Relaxed crystal structures

ScSbSe3 (Pnma), relaxed in HSE06+D3:
{"group": "Pnma", "cell": {"a": 9.595, "b": 3.853, "c": 13.349}, "sites": [["Sc", "4c", 0.1561, 0.25, 0.0375], ["Sb", "4c", 0.0403, 0.25, 0.6536], ["Se", "4c", -0.0056, 0.25, 0.881], ["Se", "4c", 0.1624, 0.25, 0.4742], ["Se", "4c", 0.2914, 0.25, 0.2154]]}

ZrGeTe3 (Pnma), relaxed in HSE06+D3:
{"group": "Pnma", "cell": {"a": 10.231, "b": 3.951, "c": 14.69}, "sites": [["Zr", "4c", 0.1574, 0.25, 0.0416], ["Ge", "4c", 0.0652, 0.25, 0.6492], ["Te", "4c", 0.0099, 0.25, 0.8777], ["Te", "4c", 0.1654, 0.25, 0.4704], ["Te", "4c", 0.2763, 0.25, 0.2187]]}

HfGeTe3 (Pnma), relaxed in HSE06+D3:
{"group": "Pnma", "cell": {"a": 10.194, "b": 3.947, "c": 14.742}, "sites": [["Hf", "4c", 0.1583, 0.25, 0.0434], ["Ge", "4c", 0.0635, 0.25, 0.6516], ["Te", "4c", 0.0117, 0.25, 0.8797], ["Te", "4c", 0.1652, 0.25, 0.4736], ["Te", "4c", 0.2757, 0.25, 0.2189]]}
